Relaxed structures from a DFT study of the reaction O-H* + HfCl4 → O-HfCl3* + HCl (first ligand exchange) on hydroxylated rutile SnO2(110), with 4.7 terminal OH and 4.7 bridging OH per nm²

They can include metastable forms and reference structures, such as a clean host or a free molecule. Learned potentials proposed many of the starting structures, and made any amorphous part.

A slab (Cl3H23HfO108Sn48), relaxed in r2SCAN+rVV10 with the first 90 atoms held:
183
Lattice="11.7086 0 0 4.0184 10.9974 0 0 0 32.5" pbc="T T F"
H 0.828 0.143 6.004
H 3.453 1.976 6.006
H 6.062 3.806 6
H 8.692 5.643 6.003
H 11.317 7.475 6.007
H 13.927 9.304 6.001
O 2.922 1.295 6.444
O 5.537 3.125 6.444
O 8.164 4.962 6.444
O 10.786 6.794 6.445
O 13.402 8.622 6.445
O 4.319 10.459 6.444
H 6.565 1.755 6.693
H 9.187 3.588 6.692
H 11.807 5.422 6.694
H 2.718 7.256 6.695
H 5.341 9.089 6.694
H 7.963 10.921 6.693
O 7.095 1.01 7.107
O 9.716 2.843 7.107
O 12.337 4.676 7.109
O 3.249 6.51 7.108
O 5.871 8.343 7.108
O 8.492 10.176 7.108
O 9.669 0.12 8.24
O 12.29 1.953 8.241
O 3.202 3.786 8.242
O 5.824 5.619 8.24
O 8.445 7.452 8.241
O 11.066 9.284 8.242
Sn 2.659 1.777 8.392
Sn 5.279 3.61 8.392
Sn 7.901 5.443 8.391
Sn 10.522 7.275 8.392
Sn 13.143 9.109 8.392
Sn 4.056 10.942 8.392
Sn 8.5 1.793 8.464
Sn 11.122 3.626 8.466
Sn 2.034 5.459 8.466
Sn 4.655 7.292 8.465
Sn 7.277 9.125 8.466
Sn 9.898 10.958 8.466
O 4.719 1.633 8.638
O 7.339 3.466 8.635
O 9.961 5.299 8.638
O 12.582 7.132 8.639
O 3.494 8.965 8.635
O 6.116 10.798 8.637
O 7.262 0.776 9.745
O 9.883 2.609 9.745
O 12.504 4.442 9.746
O 3.417 6.274 9.745
O 6.038 8.107 9.745
O 8.659 9.94 9.746
O 11.658 0.071 10.449
O 2.571 1.904 10.45
O 5.192 3.738 10.449
O 7.813 5.571 10.449
O 10.434 7.403 10.45
O 13.055 9.236 10.45
Sn 1.314 0.911 11.747
O 5.114 1.058 11.712
Sn 3.936 2.744 11.747
O 7.735 2.891 11.712
Sn 6.556 4.577 11.747
O 10.356 4.724 11.713
Sn 9.178 6.41 11.747
O 12.977 6.557 11.713
Sn 11.799 8.243 11.747
O 3.89 8.39 11.713
Sn 14.42 10.076 11.748
O 6.511 10.223 11.714
Sn 7.173 0.905 11.802
Sn 9.794 2.737 11.802
Sn 12.415 4.57 11.802
Sn 3.328 6.403 11.802
Sn 5.949 8.236 11.802
Sn 8.57 10.069 11.803
O 9.226 0.759 11.857
O 11.847 2.592 11.857
O 2.76 4.425 11.858
O 5.381 6.258 11.858
O 8.002 8.091 11.858
O 10.623 9.924 11.857
O 2.657 1.782 13.054
O 5.278 3.615 13.054
O 7.899 5.448 13.054
O 10.52 7.281 13.055
O 13.141 9.114 13.055
O 4.054 10.947 13.054
O 7.126 0.97 13.85
O 9.749 2.803 13.849
O 12.365 4.637 13.848
O 3.278 6.474 13.844
O 5.901 8.307 13.846
O 8.524 10.138 13.849
O 3.175 3.829 15.046
O 5.798 5.664 15.046
Sn 11.697 0.019 15.099
O 9.644 0.161 15.06
Sn 2.61 1.849 15.098
O 12.265 1.998 15.053
Sn 5.23 3.683 15.099
Sn 7.852 5.516 15.101
Sn 13.708 5.508 15.148
Sn 4.622 7.344 15.147
Sn 10.472 7.348 15.102
O 8.419 7.496 15.051
Sn 13.092 9.181 15.103
O 11.038 9.326 15.056
Sn 5.843 0.011 15.161
O 4.667 1.696 15.183
Sn 8.467 1.846 15.158
O 7.289 3.531 15.183
Sn 11.088 3.68 15.16
O 9.91 5.364 15.182
O 12.531 7.195 15.19
O 3.443 9.029 15.19
Sn 7.243 9.177 15.153
O 6.064 10.862 15.184
O 3.357 6.359 16.44
O 7.211 0.848 16.451
O 9.832 2.694 16.453
O 12.447 4.54 16.459
O 5.976 8.196 16.45
O 8.592 10.018 16.458
O 5.148 3.799 17.147
O 11.628 0.129 17.159
O 2.529 1.96 17.153
O 7.778 5.634 17.154
O 10.399 7.453 17.164
O 13.012 9.284 17.166
O 5.064 1.109 18.258
O 7.688 2.944 18.255
O 10.322 4.789 18.284
O 3.824 8.44 18.304
O 6.446 10.269 18.32
Sn 1.288 0.965 18.439
Sn 3.914 2.781 18.431
Sn 6.535 4.609 18.432
Sn 9.147 6.451 18.446
O 12.966 6.634 18.356
Sn 11.761 8.286 18.448
Sn 14.387 10.129 18.424
Sn 7.129 0.964 18.51
Sn 9.745 2.814 18.517
Sn 12.376 4.639 18.522
Sn 3.303 6.452 18.489
Sn 5.899 8.289 18.505
Sn 8.515 10.137 18.523
O 9.212 0.811 18.617
O 2.741 4.455 18.618
O 5.368 6.283 18.588
O 10.583 9.953 18.629
O 11.828 2.634 18.654
O 7.973 8.126 18.671
O 2.688 1.747 19.793
O 5.309 3.567 19.776
O 7.928 5.408 19.788
O 10.553 7.241 19.807
O 13.09 9.206 19.76
O 4.058 10.943 19.798
H 3.214 1.014 20.231
H 5.831 2.841 20.224
H 8.448 4.671 20.229
H 11.082 6.507 20.234
H 4.553 10.237 20.269
O 6.888 1.437 20.452
O 9.482 3.293 20.457
O 12.173 5.133 20.472
O 3.289 6.647 20.533
O 5.53 8.53 20.463
O 8.303 10.653 20.466
H 13.381 8.915 20.656
H 6.364 0.756 20.899
H 8.967 2.614 20.915
H 2.543 6.149 20.904
H 11.705 4.444 20.965
H 7.894 9.966 21.009
Hf 4.682 7.675 21.94
Cl 5.488 5.542 22.509
Cl 14.286 8.735 22.551
Cl 5.862 8.891 23.587

A slab (Cl3H23HfO108Sn48), relaxed in r2SCAN+rVV10 with the first 90 atoms held:
183
Lattice="11.7086 0 0 4.0184 10.9974 0 0 0 32.5" pbc="T T F"
H 0.828 0.143 6.004
H 3.453 1.976 6.006
H 6.062 3.806 6
H 8.692 5.643 6.003
H 11.317 7.475 6.007
H 13.927 9.304 6.001
O 2.922 1.295 6.444
O 5.537 3.125 6.444
O 8.164 4.962 6.444
O 10.786 6.794 6.445
O 13.402 8.622 6.445
O 4.319 10.459 6.444
H 6.565 1.755 6.693
H 9.187 3.588 6.692
H 11.807 5.422 6.694
H 2.718 7.256 6.695
H 5.341 9.089 6.694
H 7.963 10.921 6.693
O 7.095 1.01 7.107
O 9.716 2.843 7.107
O 12.337 4.676 7.109
O 3.249 6.51 7.108
O 5.871 8.343 7.108
O 8.492 10.176 7.108
O 9.669 0.12 8.24
O 12.29 1.953 8.241
O 3.202 3.786 8.242
O 5.824 5.619 8.24
O 8.445 7.452 8.241
O 11.066 9.284 8.242
Sn 2.659 1.777 8.392
Sn 5.279 3.61 8.392
Sn 7.901 5.443 8.391
Sn 10.522 7.275 8.392
Sn 13.143 9.109 8.392
Sn 4.056 10.942 8.392
Sn 8.5 1.793 8.464
Sn 11.122 3.626 8.466
Sn 2.034 5.459 8.466
Sn 4.655 7.292 8.465
Sn 7.277 9.125 8.466
Sn 9.898 10.958 8.466
O 4.719 1.633 8.638
O 7.339 3.466 8.635
O 9.961 5.299 8.638
O 12.582 7.132 8.639
O 3.494 8.965 8.635
O 6.116 10.798 8.637
O 7.262 0.776 9.745
O 9.883 2.609 9.745
O 12.504 4.442 9.746
O 3.417 6.274 9.745
O 6.038 8.107 9.745
O 8.659 9.94 9.746
O 11.658 0.071 10.449
O 2.571 1.904 10.45
O 5.192 3.738 10.449
O 7.813 5.571 10.449
O 10.434 7.403 10.45
O 13.055 9.236 10.45
Sn 1.314 0.911 11.747
O 5.114 1.058 11.712
Sn 3.936 2.744 11.747
O 7.735 2.891 11.712
Sn 6.556 4.577 11.747
O 10.356 4.724 11.713
Sn 9.178 6.41 11.747
O 12.977 6.557 11.713
Sn 11.799 8.243 11.747
O 3.89 8.39 11.713
Sn 14.42 10.076 11.748
O 6.511 10.223 11.714
Sn 7.173 0.905 11.802
Sn 9.794 2.737 11.802
Sn 12.415 4.57 11.802
Sn 3.328 6.403 11.802
Sn 5.949 8.236 11.802
Sn 8.57 10.069 11.803
O 9.226 0.759 11.857
O 11.847 2.592 11.857
O 2.76 4.425 11.858
O 5.381 6.258 11.858
O 8.002 8.091 11.858
O 10.623 9.924 11.857
O 2.657 1.782 13.054
O 5.278 3.615 13.054
O 7.899 5.448 13.054
O 10.52 7.281 13.055
O 13.141 9.114 13.055
O 4.054 10.947 13.054
O 7.122 0.976 13.849
O 9.743 2.81 13.848
O 12.364 4.642 13.849
O 3.275 6.472 13.848
O 5.898 8.308 13.845
O 8.524 10.144 13.848
O 9.645 0.166 15.045
O 12.262 1.996 15.042
O 5.797 5.667 15.041
O 8.416 7.496 15.04
O 11.037 9.33 15.049
Sn 11.696 0.019 15.1
Sn 2.605 1.852 15.104
Sn 5.229 3.687 15.099
O 3.175 3.831 15.051
Sn 7.849 5.518 15.102
Sn 4.62 7.345 15.147
Sn 10.469 7.351 15.1
Sn 7.244 9.178 15.144
Sn 13.092 9.186 15.099
Sn 5.845 0.015 15.163
O 4.665 1.7 15.192
Sn 8.467 1.847 15.156
O 7.287 3.534 15.191
Sn 11.086 3.678 15.156
O 9.907 5.365 15.192
Sn 13.706 5.512 15.159
O 12.528 7.198 15.191
O 3.445 9.03 15.186
O 6.064 10.861 15.19
O 5.986 8.19 16.446
O 7.212 0.855 16.452
O 9.834 2.68 16.454
O 12.453 4.511 16.452
O 3.37 6.356 16.453
O 8.596 10.012 16.456
O 13.02 9.307 17.148
O 11.622 0.133 17.16
O 2.512 1.96 17.161
O 5.141 3.827 17.153
O 7.752 5.657 17.162
O 10.367 7.482 17.154
O 5.058 1.12 18.235
O 12.923 6.615 18.242
O 7.688 2.96 18.262
O 10.302 4.786 18.255
O 3.853 8.456 18.284
O 6.463 10.274 18.336
Sn 3.904 2.794 18.422
Sn 6.524 4.626 18.444
Sn 9.144 6.456 18.443
Sn 11.767 8.29 18.42
Sn 14.387 10.136 18.438
Sn 1.271 0.952 18.459
Sn 7.119 0.983 18.513
Sn 9.744 2.809 18.517
Sn 12.363 4.641 18.511
Sn 3.273 6.475 18.509
Sn 5.891 8.315 18.49
Sn 8.533 10.139 18.514
O 10.606 9.965 18.63
O 9.195 0.804 18.656
O 11.823 2.632 18.662
O 2.735 4.47 18.652
O 5.36 6.314 18.689
O 7.959 8.13 18.696
O 2.685 1.768 19.784
O 5.306 3.572 19.785
O 7.928 5.409 19.804
O 10.55 7.246 19.787
O 13.17 9.058 19.77
O 4.106 10.851 19.795
H 5.84 2.82 20.198
H 8.454 4.664 20.226
H 11.082 6.502 20.205
H 13.685 8.29 20.179
H 3.205 1.061 20.254
O 6.827 1.475 20.446
O 2.985 6.998 20.438
O 9.516 3.315 20.458
O 12.098 5.138 20.451
O 5.621 8.653 20.55
O 8.384 10.674 20.453
H 6.277 0.799 20.872
H 11.567 4.462 20.898
H 2.496 6.327 20.935
H 9.11 2.6 20.969
H 5.608 7.816 21.039
H 8.041 9.98 21.028
Hf 4.424 10.069 21.676
Cl 14.04 10.927 22.331
Cl 1.959 0.502 22.615
Cl 4.373 8.263 23.213

A slab (Cl3H23HfO108Sn48), relaxed in r2SCAN+rVV10 with the first 90 atoms held:
183
Lattice="11.7086 0 0 4.0184 10.9974 0 0 0 32.5" pbc="T T F"
H 0.828 0.143 6.004
H 3.453 1.976 6.006
H 6.062 3.806 6
H 8.692 5.643 6.003
H 11.317 7.475 6.007
H 13.927 9.304 6.001
O 2.922 1.295 6.444
O 5.537 3.125 6.444
O 8.164 4.962 6.444
O 10.786 6.794 6.445
O 13.402 8.622 6.445
O 4.319 10.459 6.444
H 6.565 1.755 6.693
H 9.187 3.588 6.692
H 11.807 5.422 6.694
H 2.718 7.256 6.695
H 5.341 9.089 6.694
H 7.963 10.921 6.693
O 7.095 1.01 7.107
O 9.716 2.843 7.107
O 12.337 4.676 7.109
O 3.249 6.51 7.108
O 5.871 8.343 7.108
O 8.492 10.176 7.108
O 9.669 0.12 8.24
O 12.29 1.953 8.241
O 3.202 3.786 8.242
O 5.824 5.619 8.24
O 8.445 7.452 8.241
O 11.066 9.284 8.242
Sn 2.659 1.777 8.392
Sn 5.279 3.61 8.392
Sn 7.901 5.443 8.391
Sn 10.522 7.275 8.392
Sn 13.143 9.109 8.392
Sn 4.056 10.942 8.392
Sn 8.5 1.793 8.464
Sn 11.122 3.626 8.466
Sn 2.034 5.459 8.466
Sn 4.655 7.292 8.465
Sn 7.277 9.125 8.466
Sn 9.898 10.958 8.466
O 4.719 1.633 8.638
O 7.339 3.466 8.635
O 9.961 5.299 8.638
O 12.582 7.132 8.639
O 3.494 8.965 8.635
O 6.116 10.798 8.637
O 7.262 0.776 9.745
O 9.883 2.609 9.745
O 12.504 4.442 9.746
O 3.417 6.274 9.745
O 6.038 8.107 9.745
O 8.659 9.94 9.746
O 11.658 0.071 10.449
O 2.571 1.904 10.45
O 5.192 3.738 10.449
O 7.813 5.571 10.449
O 10.434 7.403 10.45
O 13.055 9.236 10.45
Sn 1.314 0.911 11.747
O 5.114 1.058 11.712
Sn 3.936 2.744 11.747
O 7.735 2.891 11.712
Sn 6.556 4.577 11.747
O 10.356 4.724 11.713
Sn 9.178 6.41 11.747
O 12.977 6.557 11.713
Sn 11.799 8.243 11.747
O 3.89 8.39 11.713
Sn 14.42 10.076 11.748
O 6.511 10.223 11.714
Sn 7.173 0.905 11.802
Sn 9.794 2.737 11.802
Sn 12.415 4.57 11.802
Sn 3.328 6.403 11.802
Sn 5.949 8.236 11.802
Sn 8.57 10.069 11.803
O 9.226 0.759 11.857
O 11.847 2.592 11.857
O 2.76 4.425 11.858
O 5.381 6.258 11.858
O 8.002 8.091 11.858
O 10.623 9.924 11.857
O 2.657 1.782 13.054
O 5.278 3.615 13.054
O 7.899 5.448 13.054
O 10.52 7.281 13.055
O 13.141 9.114 13.055
O 4.054 10.947 13.054
O 7.124 0.969 13.848
O 9.748 2.805 13.848
O 12.366 4.637 13.847
O 3.281 6.474 13.844
O 5.903 8.306 13.848
O 8.523 10.136 13.851
O 3.175 3.827 15.049
O 5.799 5.665 15.048
Sn 11.698 0.018 15.101
O 9.646 0.162 15.057
Sn 2.609 1.847 15.096
O 12.263 1.998 15.053
Sn 5.23 3.685 15.1
Sn 7.852 5.516 15.1
Sn 13.709 5.509 15.144
Sn 10.472 7.347 15.1
O 8.419 7.495 15.054
Sn 13.092 9.182 15.102
O 11.038 9.326 15.057
Sn 5.843 0.011 15.164
O 4.669 1.698 15.182
Sn 8.468 1.845 15.152
O 7.289 3.529 15.186
Sn 11.087 3.679 15.159
O 9.91 5.363 15.178
O 12.532 7.197 15.189
Sn 4.625 7.347 15.152
O 3.442 9.029 15.191
Sn 7.242 9.176 15.16
O 6.062 10.86 15.182
O 7.223 0.844 16.448
O 3.359 6.355 16.437
O 9.826 2.693 16.454
O 12.446 4.54 16.454
O 5.972 8.2 16.461
O 8.587 10.027 16.462
O 2.528 1.944 17.148
O 11.626 0.129 17.163
O 5.15 3.805 17.153
O 7.783 5.626 17.154
O 10.4 7.449 17.159
O 13.012 9.293 17.164
O 5.094 1.132 18.234
O 7.685 2.94 18.292
O 10.32 4.792 18.278
O 12.967 6.633 18.345
O 3.82 8.432 18.299
O 6.446 10.267 18.339
Sn 1.286 0.962 18.448
Sn 3.907 2.772 18.419
Sn 6.537 4.613 18.431
Sn 9.145 6.459 18.445
Sn 11.763 8.283 18.439
Sn 14.391 10.123 18.428
Sn 7.133 0.954 18.506
Sn 9.748 2.818 18.515
Sn 12.375 4.64 18.515
Sn 3.306 6.443 18.483
Sn 5.899 8.292 18.531
Sn 8.513 10.144 18.528
O 9.218 0.813 18.648
O 11.827 2.634 18.649
O 2.736 4.446 18.598
O 5.37 6.283 18.589
O 10.58 9.943 18.616
O 7.971 8.13 18.655
O 2.695 1.738 19.785
O 5.278 3.599 19.773
O 7.925 5.416 19.787
O 10.556 7.242 19.801
O 13.077 9.214 19.765
O 4.057 10.933 19.806
H 3.226 0.976 20.2
H 8.452 4.691 20.235
H 11.086 6.508 20.228
H 4.555 10.227 20.278
H 5.736 2.959 20.355
O 8.205 10.658 20.445
O 6.82 1.261 20.477
O 9.539 3.335 20.459
O 12.183 5.138 20.465
O 3.258 6.604 20.525
O 5.47 8.509 20.479
H 13.388 8.877 20.641
H 5.013 0.01 20.813
H 2.488 6.124 20.872
H 7.384 0.73 21.049
H 9.092 2.654 20.975
H 11.705 4.456 20.956
Hf 4.641 7.622 21.941
Cl 5.506 5.482 22.434
Cl 14.206 8.657 22.528
Cl 5.692 8.758 23.711

A slab (Cl3H23HfO108Sn48), relaxed in r2SCAN+rVV10 with the first 90 atoms held:
183
Lattice="11.7086 0 0 4.0184 10.9974 0 0 0 32.5" pbc="T T F"
H 0.828 0.143 6.003
H 3.453 1.976 6.006
H 6.062 3.806 6
H 8.692 5.643 6.003
H 11.317 7.475 6.007
H 13.927 9.304 6.001
O 2.922 1.295 6.444
O 5.537 3.125 6.444
O 8.164 4.962 6.444
O 10.786 6.794 6.445
O 13.402 8.622 6.445
O 4.319 10.459 6.444
H 6.565 1.755 6.693
H 9.187 3.588 6.692
H 11.807 5.422 6.694
H 2.718 7.256 6.695
H 5.341 9.089 6.694
H 7.963 10.921 6.693
O 7.095 1.01 7.107
O 9.716 2.843 7.107
O 12.337 4.676 7.109
O 3.249 6.51 7.108
O 5.871 8.343 7.108
O 8.492 10.176 7.108
O 9.669 0.12 8.24
O 12.29 1.953 8.241
O 3.202 3.786 8.242
O 5.824 5.618 8.24
O 8.445 7.452 8.241
O 11.066 9.284 8.242
Sn 2.659 1.777 8.392
Sn 5.279 3.61 8.392
Sn 7.901 5.443 8.391
Sn 10.522 7.275 8.392
Sn 13.143 9.109 8.392
Sn 4.056 10.942 8.392
Sn 8.5 1.793 8.464
Sn 11.122 3.626 8.466
Sn 2.034 5.459 8.466
Sn 4.655 7.292 8.465
Sn 7.277 9.125 8.466
Sn 9.898 10.958 8.466
O 4.719 1.633 8.638
O 7.339 3.466 8.635
O 9.961 5.299 8.638
O 12.582 7.132 8.638
O 3.494 8.965 8.635
O 6.116 10.798 8.637
O 7.262 0.776 9.745
O 9.883 2.609 9.745
O 12.504 4.442 9.746
O 3.417 6.274 9.746
O 6.038 8.107 9.745
O 8.659 9.94 9.746
O 11.658 0.071 10.449
O 5.192 3.738 10.449
O 7.813 5.57 10.449
O 2.571 1.904 10.45
O 10.434 7.403 10.45
O 13.056 9.236 10.45
Sn 1.314 0.911 11.747
O 5.114 1.058 11.712
Sn 3.936 2.744 11.747
O 7.735 2.891 11.712
Sn 6.556 4.577 11.747
O 10.356 4.724 11.713
Sn 9.178 6.41 11.747
O 12.977 6.557 11.713
Sn 11.799 8.243 11.747
O 3.89 8.39 11.713
Sn 14.42 10.076 11.748
O 6.511 10.223 11.714
Sn 7.173 0.904 11.802
Sn 9.794 2.737 11.802
Sn 12.415 4.57 11.802
Sn 3.328 6.403 11.802
Sn 5.949 8.236 11.802
Sn 8.57 10.069 11.802
O 9.226 0.759 11.857
O 11.847 2.592 11.857
O 2.76 4.425 11.858
O 5.381 6.258 11.858
O 8.002 8.091 11.858
O 10.623 9.924 11.857
O 2.657 1.782 13.054
O 5.278 3.615 13.054
O 7.899 5.448 13.054
O 10.52 7.28 13.054
O 13.141 9.114 13.054
O 4.054 10.947 13.054
O 7.126 0.97 13.849
O 9.748 2.803 13.848
O 12.365 4.637 13.847
O 3.278 6.474 13.844
O 5.902 8.307 13.846
O 8.524 10.137 13.848
O 3.175 3.828 15.046
O 5.798 5.664 15.045
Sn 11.697 0.018 15.1
O 9.644 0.161 15.06
Sn 2.61 1.849 15.098
O 12.265 1.998 15.053
Sn 5.231 3.683 15.098
Sn 7.852 5.516 15.1
Sn 13.708 5.508 15.147
Sn 4.623 7.344 15.147
Sn 10.472 7.347 15.102
O 8.419 7.496 15.05
Sn 13.092 9.18 15.103
O 11.039 9.325 15.056
Sn 5.844 0.01 15.162
O 4.667 1.696 15.182
Sn 8.468 1.845 15.159
O 7.29 3.53 15.182
Sn 11.088 3.679 15.16
O 9.911 5.363 15.181
O 12.531 7.195 15.189
O 3.443 9.029 15.189
Sn 7.244 9.177 15.152
O 6.064 10.861 15.184
O 3.357 6.359 16.439
O 5.976 8.196 16.45
O 7.211 0.848 16.452
O 9.833 2.692 16.453
O 12.448 4.539 16.458
O 8.593 10.017 16.458
O 5.149 3.798 17.145
O 11.628 0.128 17.159
O 2.53 1.957 17.153
O 7.779 5.634 17.153
O 10.399 7.453 17.163
O 13.013 9.284 17.165
O 5.065 1.108 18.257
O 7.689 2.944 18.253
O 10.323 4.788 18.283
O 3.825 8.439 18.304
O 6.447 10.267 18.322
Sn 1.288 0.964 18.439
Sn 3.914 2.78 18.428
Sn 6.535 4.609 18.43
Sn 9.148 6.451 18.445
O 12.966 6.633 18.354
Sn 11.762 8.286 18.447
Sn 14.387 10.128 18.425
Sn 7.129 0.965 18.513
Sn 9.746 2.813 18.516
Sn 12.377 4.638 18.522
Sn 3.304 6.451 18.487
Sn 5.9 8.288 18.506
Sn 8.517 10.136 18.524
O 9.212 0.81 18.621
O 2.74 4.453 18.615
O 5.369 6.283 18.584
O 10.585 9.953 18.631
O 11.829 2.633 18.654
O 7.974 8.126 18.67
O 2.688 1.747 19.792
O 5.308 3.569 19.771
O 7.928 5.408 19.787
O 10.554 7.241 19.806
O 13.092 9.203 19.761
O 4.06 10.939 19.798
H 3.214 1.014 20.23
H 5.834 2.844 20.22
H 8.449 4.672 20.228
H 11.084 6.507 20.233
H 4.554 10.234 20.27
O 6.883 1.453 20.452
O 9.486 3.294 20.457
O 12.175 5.136 20.47
O 3.289 6.639 20.531
O 5.533 8.523 20.465
O 8.305 10.655 20.466
H 13.386 8.909 20.655
H 6.345 0.788 20.906
H 8.969 2.616 20.916
H 2.539 6.144 20.898
H 11.703 4.452 20.966
H 7.899 9.967 21.01
Hf 4.689 7.656 21.938
Cl 5.487 5.513 22.49
Cl 14.299 8.727 22.551
Cl 5.875 8.851 23.595

A slab (Cl3H23HfO108Sn48), relaxed in r2SCAN+rVV10 with the first 90 atoms held:
183
Lattice="11.7086 0 0 4.0184 10.9974 0 0 0 32.5" pbc="T T F"
H 0.828 0.143 6.004
H 3.453 1.976 6.006
H 6.062 3.806 6
H 8.692 5.643 6.003
H 11.317 7.475 6.007
H 13.927 9.304 6.001
O 2.922 1.295 6.444
O 5.537 3.125 6.444
O 8.164 4.962 6.444
O 10.786 6.794 6.445
O 13.402 8.622 6.445
O 4.319 10.459 6.444
H 6.565 1.755 6.693
H 9.187 3.588 6.692
H 11.807 5.422 6.694
H 2.718 7.256 6.695
H 5.341 9.089 6.694
H 7.963 10.921 6.693
O 7.095 1.01 7.107
O 9.716 2.843 7.107
O 12.337 4.676 7.109
O 3.249 6.51 7.108
O 5.871 8.343 7.108
O 8.492 10.176 7.108
O 9.669 0.12 8.24
O 12.29 1.953 8.241
O 3.202 3.786 8.242
O 5.824 5.619 8.24
O 8.445 7.452 8.241
O 11.066 9.284 8.242
Sn 2.659 1.777 8.392
Sn 5.279 3.61 8.392
Sn 7.901 5.443 8.391
Sn 10.522 7.275 8.392
Sn 13.143 9.109 8.392
Sn 4.056 10.942 8.392
Sn 8.5 1.793 8.464
Sn 11.122 3.626 8.466
Sn 2.034 5.459 8.466
Sn 4.655 7.292 8.465
Sn 7.277 9.125 8.466
Sn 9.898 10.958 8.466
O 4.719 1.633 8.638
O 7.339 3.466 8.635
O 9.961 5.299 8.638
O 12.582 7.132 8.639
O 3.494 8.965 8.635
O 6.116 10.798 8.637
O 7.262 0.776 9.745
O 9.883 2.609 9.745
O 12.504 4.442 9.746
O 3.417 6.274 9.745
O 6.038 8.107 9.745
O 8.659 9.94 9.746
O 11.658 0.071 10.449
O 2.571 1.904 10.45
O 5.192 3.738 10.449
O 7.813 5.571 10.449
O 10.434 7.403 10.45
O 13.055 9.236 10.45
Sn 1.314 0.911 11.747
O 5.114 1.058 11.712
Sn 3.936 2.744 11.747
O 7.735 2.891 11.712
Sn 6.556 4.577 11.747
O 10.356 4.724 11.713
Sn 9.178 6.41 11.747
O 12.977 6.557 11.713
Sn 11.799 8.243 11.747
O 3.89 8.39 11.713
Sn 14.42 10.076 11.748
O 6.511 10.223 11.714
Sn 7.173 0.905 11.802
Sn 9.794 2.737 11.802
Sn 12.415 4.57 11.802
Sn 3.328 6.403 11.802
Sn 5.949 8.236 11.802
Sn 8.57 10.069 11.803
O 9.226 0.759 11.857
O 11.847 2.592 11.857
O 2.76 4.425 11.858
O 5.381 6.258 11.858
O 8.002 8.091 11.858
O 10.623 9.924 11.857
O 2.657 1.782 13.054
O 5.278 3.615 13.054
O 7.899 5.448 13.054
O 10.52 7.281 13.055
O 13.141 9.114 13.055
O 4.054 10.947 13.054
O 7.128 0.966 13.848
O 9.752 2.801 13.849
O 12.368 4.632 13.847
O 3.283 6.471 13.843
O 5.905 8.303 13.848
O 8.524 10.131 13.849
Sn 11.699 0.015 15.105
O 9.647 0.159 15.068
Sn 2.611 1.847 15.101
O 12.265 1.995 15.065
Sn 5.231 3.678 15.096
O 3.175 3.828 15.053
Sn 7.855 5.514 15.099
Sn 13.709 5.509 15.143
O 5.799 5.661 15.055
Sn 4.627 7.343 15.149
Sn 10.474 7.346 15.101
O 8.42 7.495 15.058
Sn 13.094 9.179 15.103
O 11.04 9.325 15.063
Sn 5.842 0.009 15.158
O 4.666 1.693 15.172
Sn 8.468 1.844 15.157
O 7.291 3.529 15.178
Sn 11.09 3.679 15.161
O 9.913 5.362 15.174
O 12.532 7.195 15.181
O 3.445 9.027 15.189
Sn 7.242 9.175 15.158
O 6.064 10.86 15.184
O 7.204 0.851 16.445
O 3.344 6.376 16.437
O 9.834 2.693 16.451
O 12.447 4.552 16.459
O 5.965 8.209 16.46
O 8.584 10.027 16.459
O 5.155 3.771 17.142
O 7.794 5.623 17.149
O 11.641 0.104 17.174
O 2.539 1.942 17.159
O 10.416 7.436 17.161
O 13.028 9.267 17.166
O 5.064 1.105 18.266
O 7.695 2.938 18.252
O 10.325 4.783 18.291
Sn 1.293 0.959 18.45
Sn 3.917 2.776 18.435
Sn 6.542 4.597 18.412
Sn 9.154 6.444 18.446
O 12.985 6.636 18.386
Sn 11.763 8.285 18.444
O 3.829 8.438 18.393
Sn 14.382 10.126 18.436
O 6.44 10.253 18.372
Sn 7.127 0.961 18.504
Sn 9.757 2.801 18.513
Sn 12.38 4.642 18.523
O 5.365 6.254 18.503
Sn 3.319 6.438 18.483
Sn 5.914 8.266 18.525
Sn 8.516 10.132 18.525
O 9.199 0.805 18.592
O 11.841 2.643 18.63
O 2.746 4.449 18.613
O 7.995 8.121 18.638
O 10.582 9.951 18.614
O 11.681 0.043 19.77
O 2.692 1.747 19.804
O 5.317 3.573 19.782
O 7.924 5.398 19.784
O 10.557 7.24 19.806
O 13.066 9.219 19.762
H 3.216 1.013 20.239
H 5.845 2.836 20.21
H 8.447 4.66 20.216
H 11.09 6.513 20.24
O 6.884 1.445 20.447
O 9.49 3.268 20.455
O 12.185 5.132 20.474
O 5.672 8.215 20.489
O 8.321 10.641 20.472
O 3.366 6.575 20.558
H 13.256 8.915 20.686
H 4.236 10.783 20.69
H 6.349 0.774 20.897
H 8.962 2.589 20.9
H 2.534 6.22 20.919
H 11.722 4.446 20.973
H 7.877 9.959 20.994
Hf 4.428 7.904 21.878
Cl 13.761 8.278 22.536
Cl 4.797 10.193 22.63
Cl 5.441 6.487 23.406
